Relaxed structures: P6/mmm LaGa2(0001) on R-3m SrSn2As2(0001)

1 cell of LaGa2(0001) on 1 of SrSn2As2(0001), with [2-1-10] along [1-210]; the film is strained by −1.2% and −1.2% in the plane and +1.4% along its normal. The learned potential PET-MAD placed the film on the substrate, for up to three pairs of terminations. DFT then relaxed up to 6 Å on each side of the interface, with the rest of the substrate held and the rest of the film rigid, and the same atoms of each slab alone.

The interface (4 As, 6 Ga, 3 La, 4 Sn and 2 Sr atoms), relaxed in r2SCAN+rVV10:
19
Lattice="4.2298 0 0 -2.1149 3.6631 0 0 0 43.2" pbc="T T F"
Sn -0.001 2.445 7.333
As 0 0.004 8.72
Sr 2.114 1.225 10.65
As 0 2.442 12.623
Sn 0 0 13.979
Sn 2.115 1.221 16.217
As 0 2.442 17.573
Sr -2.107 3.658 19.503
As 2.123 1.216 21.503
Sn -0.021 2.454 22.841
La 2.13 1.212 25.14
Ga -2.09 3.649 27.235
Ga 0.02 2.43 27.4
La 2.137 1.208 29.594
Ga 0.018 2.431 31.83
Ga -2.096 3.652 31.83
La 2.14 1.208 34.018
Ga 0.021 2.421 35.981
Ga -2.094 3.642 35.981

The strained slab of P6/mmm LaGa2(0001) alone (6 Ga and 3 La atoms), relaxed in r2SCAN+rVV10:
9
Lattice="4.2298 0 0 -2.1149 3.6631 0 0 0 24" pbc="T T F"
La 2.119 1.22 6.507
Ga 0.001 0 8.583
Ga 0 2.443 8.676
La 2.115 1.222 10.935
Ga 0 0.001 13.174
Ga 0 2.443 13.174
La 2.122 1.22 15.362
Ga 0.002 2.433 17.325
Ga 2.117 3.654 17.326

The interface (4 As, 6 Ga, 3 La, 4 Sn and 2 Sr atoms), relaxed in r2SCAN+rVV10:
19
Lattice="4.2298 0 0 -2.1149 3.6631 0 0 0 43.2" pbc="T T F"
Sn -0.001 2.445 7.092
As 0 0.004 8.48
Sr 2.114 1.225 10.409
As 0 2.442 12.382
Sn 0 0 13.739
Sn 2.115 1.221 15.977
As 0 2.442 17.333
Sr 2.115 3.661 19.283
As 2.103 1.224 21.278
Sn -0.036 2.459 22.608
Ga 0.053 2.399 25.252
Ga -2.066 3.623 25.468
La 2.172 1.178 27.386
Ga 0.051 2.399 29.678
Ga -2.064 3.62 29.678
La 2.174 1.178 31.863
Ga 0.054 2.397 34.226
Ga -2.06 3.617 34.194
La 2.167 1.18 36.174

The strained slab of P6/mmm LaGa2(0001) alone (6 Ga and 3 La atoms), relaxed in r2SCAN+rVV10:
9
Lattice="4.2298 0 0 -2.1149 3.6631 0 0 0 24" pbc="T T F"
Ga 0.012 2.418 6.537
Ga -2.092 3.633 6.538
La 2.132 1.194 8.497
Ga 0.016 2.416 10.838
Ga -2.099 3.637 10.838
La 2.139 1.195 13.023
Ga 0.019 2.413 15.386
Ga -2.095 3.633 15.354
La 2.132 1.196 17.334
